Relaxed surfaces of In2W3O12 (Pbcn)

Miller indices refer to the conventional cell with roughly a = 13.7 Å, b = 9.9 Å, c = 10.0 Å. A slab's termination, or an adsorbate's site, needn't be the most stable one. Unless it was free, the lattice is the bulk crystal's, which may come from another functional.

A (100) slab (8 In, 48 O and 12 W atoms), relaxed in r2SCAN with the first 36 atoms held:
68
Lattice="9.7001 0 0 0 9.7956 0 0 0 27.8092" pbc="T T F"
W 0.236 2.449 9.299
W 9.465 7.347 9.299
O 6.547 0.799 9.677
O 3.153 5.697 9.677
O 1.244 1.215 10.068
O 8.457 6.113 10.068
O 8.905 3.191 10.538
O 0.795 8.089 10.538
In 7.283 4.543 10.896
In 2.417 9.441 10.896
O 4.076 0.942 11.179
W 5.832 1.184 11.247
O 5.624 5.84 11.179
W 3.868 6.082 11.247
O 6.144 2.89 11.627
O 3.556 7.788 11.627
O 6.547 0.131 12.48
O 3.153 5.029 12.48
O 1.697 0.131 12.824
O 8.003 5.029 12.824
O 1.294 2.89 13.676
O 8.406 7.788 13.676
O 8.926 0.942 14.125
W 0.982 1.184 14.057
O 0.774 5.84 14.125
W 8.718 6.082 14.057
In 2.433 4.543 14.408
In 7.267 9.441 14.408
O 4.055 3.191 14.766
O 5.645 8.089 14.766
O 6.094 1.215 15.236
O 3.606 6.113 15.236
O 1.697 0.799 15.627
O 8.003 5.697 15.627
W 5.086 2.449 16.005
W 4.615 7.347 16.005
O 6.56 4.732 6.242
O 3.14 9.629 6.243
O 6.259 1.964 6.9
O 3.441 6.862 6.901
W 5.815 3.665 7.349
O 4.013 3.912 7.31
W 3.886 8.563 7.35
O 5.688 8.811 7.309
In 7.209 0.339 7.778
In 2.492 5.237 7.778
O 8.908 1.629 8.105
O 0.792 6.526 8.105
O 1.216 3.674 8.448
O 8.484 8.572 8.448
O 6.459 4.032 8.977
O 3.242 8.93 8.978
O 1.608 4.032 16.326
O 8.091 8.93 16.327
O 6.067 3.674 16.855
O 3.633 8.572 16.855
O 4.058 1.629 17.199
O 5.642 6.527 17.199
In 2.359 0.339 17.526
In 7.341 5.237 17.526
W 0.964 3.665 17.954
O 8.862 3.912 17.994
W 8.735 8.563 17.955
O 0.837 8.811 17.994
O 1.41 1.964 18.403
O 8.291 6.862 18.403
O 1.709 4.732 19.061
O 7.991 9.629 19.062

A (100) slab with H2O added as an adsorbate (2 H, 8 In, 49 O and 12 W atoms), relaxed in r2SCAN with the first 20 atoms held:
71
Lattice="9.7001 0 0 0 9.7956 0 0 0 27.8092" pbc="T T F"
O 6.56 4.732 6.245
O 3.14 9.629 6.245
O 6.259 1.964 6.902
O 3.441 6.862 6.903
O 4.013 3.912 7.312
O 5.688 8.811 7.311
W 5.815 3.665 7.352
W 3.886 8.563 7.352
In 7.209 0.339 7.78
In 2.492 5.237 7.78
O 8.908 1.629 8.108
O 0.792 6.526 8.107
O 1.216 3.674 8.451
O 8.484 8.572 8.451
O 6.459 4.032 8.98
O 3.242 8.93 8.98
W 0.236 2.449 9.301
W 9.465 7.347 9.301
O 6.547 0.799 9.679
O 3.153 5.697 9.679
O 1.278 1.26 10.085
O 8.418 6.162 10.088
O 8.916 3.214 10.53
O 0.787 8.112 10.529
In 7.256 4.541 10.866
In 2.446 9.444 10.857
O 4.077 0.981 11.184
O 5.604 5.842 11.226
W 5.834 1.182 11.266
W 3.85 6.082 11.273
O 6.18 2.869 11.68
O 3.534 7.779 11.668
O 6.485 0.1 12.509
O 3.143 5.036 12.515
O 1.678 0.182 12.748
O 8.049 5.02 12.764
O 8.296 7.779 13.644
O 1.307 2.939 13.655
O 8.879 1.002 13.966
W 0.935 1.232 13.96
W 8.695 6.09 14.015
O 0.757 5.906 14.123
In 7.262 9.482 14.447
In 2.418 4.6 14.466
O 4.07 3.263 14.879
O 5.559 8.271 14.973
O 6.182 1.353 15.245
O 3.581 6.217 15.259
O 1.589 0.769 15.541
O 7.947 5.639 15.556
W 5.09 2.46 16.086
W 4.564 7.39 16.145
O 8.162 8.999 16.305
O 1.677 4.13 16.387
O 6.022 3.659 17.004
O 3.528 8.524 17.052
O 4.062 1.54 17.211
O 5.632 6.546 17.278
In 2.3 0.383 17.465
In 7.323 5.241 17.542
O 8.882 3.886 17.926
W 0.978 3.71 17.979
W 8.718 8.621 17.962
O 0.794 8.923 18.105
O 1.436 2.012 18.411
O 8.363 6.893 18.351
O 7.872 9.617 19.071
O 1.608 4.771 19.167
O 6.822 4.987 19.742
H 7.202 4.162 20.069
H 7.353 5.698 20.13

A (100) slab with H2O added as an adsorbate (2 H, 8 In, 49 O and 12 W atoms), relaxed in r2SCAN with the first 20 atoms held:
71
Lattice="9.7001 0 0 0 9.7956 0 0 0 27.8092" pbc="T T F"
O 6.56 4.732 6.245
O 3.14 9.629 6.245
O 6.259 1.964 6.902
O 3.441 6.862 6.903
O 4.013 3.912 7.312
O 5.688 8.811 7.311
W 5.815 3.665 7.352
W 3.886 8.563 7.352
In 7.209 0.339 7.78
In 2.492 5.237 7.78
O 8.908 1.629 8.108
O 0.792 6.526 8.107
O 1.216 3.674 8.451
O 8.484 8.572 8.451
O 6.459 4.032 8.98
O 3.242 8.93 8.98
W 0.236 2.449 9.301
W 9.465 7.347 9.301
O 6.547 0.799 9.679
O 3.153 5.697 9.679
O 1.279 1.261 10.084
O 8.419 6.162 10.089
O 8.917 3.214 10.531
O 0.787 8.112 10.528
In 7.257 4.541 10.867
In 2.447 9.444 10.857
O 4.08 0.977 11.19
O 5.605 5.844 11.223
W 5.836 1.181 11.268
W 3.851 6.082 11.273
O 6.18 2.869 11.679
O 3.533 7.779 11.669
O 6.492 0.103 12.511
O 3.147 5.035 12.517
O 1.669 0.179 12.744
O 8.04 5.028 12.768
O 1.32 2.937 13.651
O 8.301 7.784 13.655
O 8.882 1.01 13.979
W 0.94 1.233 13.961
W 8.694 6.093 14.019
O 0.756 5.903 14.117
In 2.419 4.604 14.467
In 7.263 9.488 14.452
O 4.08 3.287 14.896
O 5.565 8.265 14.974
O 6.171 1.352 15.25
O 3.565 6.231 15.264
O 1.608 0.768 15.535
O 7.953 5.641 15.564
W 5.095 2.469 16.097
W 4.564 7.395 16.147
O 8.156 9.016 16.315
O 1.661 4.121 16.377
O 6.042 3.654 17.016
O 3.546 8.54 17.059
O 4.059 1.562 17.225
O 5.626 6.54 17.278
In 2.303 0.389 17.466
In 7.326 5.254 17.554
W 0.982 3.714 17.98
O 8.888 3.908 17.952
W 8.722 8.634 17.968
O 0.802 8.919 18.095
O 1.424 2.011 18.41
O 8.353 6.91 18.36
O 7.892 9.641 19.081
O 1.642 4.77 19.156
O 6.787 4.951 19.737
H 7.159 4.114 20.041
H 7.282 5.647 20.19

A (100) slab with NH3 added as an adsorbate (3 H, 8 In, 1 N, 48 O and 12 W atoms), relaxed in r2SCAN with the first 20 atoms held:
72
Lattice="9.7001 0 0 0 9.7956 0 0 0 27.8092" pbc="T T F"
O 6.56 4.732 6.245
O 3.14 9.629 6.245
O 6.259 1.964 6.902
O 3.441 6.862 6.903
O 4.013 3.912 7.312
O 5.688 8.811 7.311
W 5.815 3.665 7.352
W 3.886 8.563 7.352
In 7.209 0.339 7.78
In 2.492 5.237 7.78
O 8.908 1.629 8.108
O 0.792 6.526 8.107
O 1.216 3.674 8.451
O 8.484 8.572 8.451
O 6.459 4.032 8.98
O 3.242 8.93 8.98
W 0.236 2.449 9.301
W 9.465 7.347 9.301
O 6.547 0.799 9.679
O 3.153 5.697 9.679
O 1.28 1.262 10.083
O 8.426 6.16 10.099
O 8.919 3.216 10.532
O 0.789 8.116 10.522
In 7.257 4.541 10.875
In 2.45 9.445 10.856
O 4.081 0.975 11.197
O 5.612 5.852 11.21
W 5.839 1.177 11.269
W 3.858 6.087 11.267
O 6.185 2.864 11.683
O 3.537 7.782 11.668
O 6.503 0.088 12.499
O 3.16 5.036 12.511
O 1.653 0.163 12.738
O 7.991 5.019 12.806
O 1.329 2.931 13.61
O 8.299 7.769 13.695
W 0.937 1.235 13.946
O 8.878 1.019 13.979
O 0.739 5.881 14.095
W 8.676 6.072 14.053
In 2.411 4.605 14.446
In 7.26 9.484 14.445
O 4.092 3.333 14.9
O 5.583 8.222 14.961
O 6.117 1.323 15.204
O 3.508 6.256 15.268
O 1.621 0.786 15.519
O 7.982 5.625 15.622
W 5.106 2.48 16.076
W 4.55 7.393 16.137
O 1.608 4.077 16.327
O 8.139 9.094 16.329
O 6.123 3.625 16.966
O 3.573 8.578 17.05
O 4.061 1.617 17.236
O 5.58 6.508 17.272
In 2.315 0.413 17.447
In 7.34 5.28 17.628
W 1.055 3.746 17.992
W 8.721 8.704 17.974
O 8.985 4.051 18.116
O 0.813 8.947 18.078
O 1.424 2.024 18.407
O 8.32 6.994 18.366
O 1.914 4.766 19.076
O 7.924 9.727 19.099
N 6.464 4.862 19.667
H 5.454 4.966 19.662
H 6.686 3.914 19.955
H 6.843 5.499 20.36

A (100) slab with NH3 added as an adsorbate (3 H, 8 In, 1 N, 48 O and 12 W atoms), relaxed in r2SCAN with the first 20 atoms held:
72
Lattice="9.7001 0 0 0 9.7956 0 0 0 27.8092" pbc="T T F"
O 6.56 4.732 6.245
O 3.14 9.629 6.245
O 6.259 1.964 6.902
O 3.441 6.862 6.903
O 4.013 3.912 7.312
O 5.688 8.811 7.311
W 5.815 3.665 7.352
W 3.886 8.563 7.352
In 7.209 0.339 7.78
In 2.492 5.237 7.78
O 8.908 1.629 8.108
O 0.792 6.526 8.107
O 1.216 3.674 8.451
O 8.484 8.572 8.451
O 6.459 4.032 8.98
O 3.242 8.93 8.98
W 0.236 2.449 9.301
W 9.465 7.347 9.301
O 6.547 0.799 9.679
O 3.153 5.697 9.679
O 1.284 1.264 10.081
O 8.429 6.159 10.102
O 8.92 3.216 10.534
O 0.79 8.115 10.521
In 7.26 4.542 10.875
In 2.449 9.444 10.854
O 4.087 0.964 11.21
O 5.617 5.861 11.197
W 5.844 1.176 11.271
W 3.863 6.088 11.265
O 6.184 2.865 11.681
O 3.538 7.782 11.667
O 6.525 0.094 12.496
O 3.18 5.033 12.511
O 1.635 0.149 12.73
O 7.967 5.029 12.816
O 1.356 2.919 13.595
O 8.316 7.777 13.704
W 0.95 1.23 13.947
O 8.89 1.025 14.015
O 0.744 5.873 14.058
W 8.683 6.076 14.052
In 2.414 4.605 14.441
In 7.264 9.485 14.449
O 4.111 3.372 14.928
O 5.587 8.203 14.939
O 6.088 1.309 15.189
O 3.477 6.277 15.269
O 1.668 0.778 15.504
O 8.022 5.636 15.637
W 5.119 2.485 16.084
W 4.555 7.39 16.126
O 1.571 4.058 16.301
O 8.11 9.105 16.348
O 6.18 3.598 16.963
O 3.616 8.59 17.059
O 5.583 6.478 17.24
O 4.068 1.64 17.251
In 2.333 0.409 17.443
In 7.361 5.277 17.634
W 1.074 3.741 17.985
W 8.729 8.712 17.98
O 0.828 8.922 18.036
O 9.017 4.088 18.167
O 1.415 2.009 18.39
O 8.296 7.014 18.388
O 1.997 4.742 19.035
O 7.98 9.755 19.118
H 5.41 4.92 19.593
N 6.422 4.86 19.648
H 6.673 3.93 19.964
H 6.745 5.531 20.336
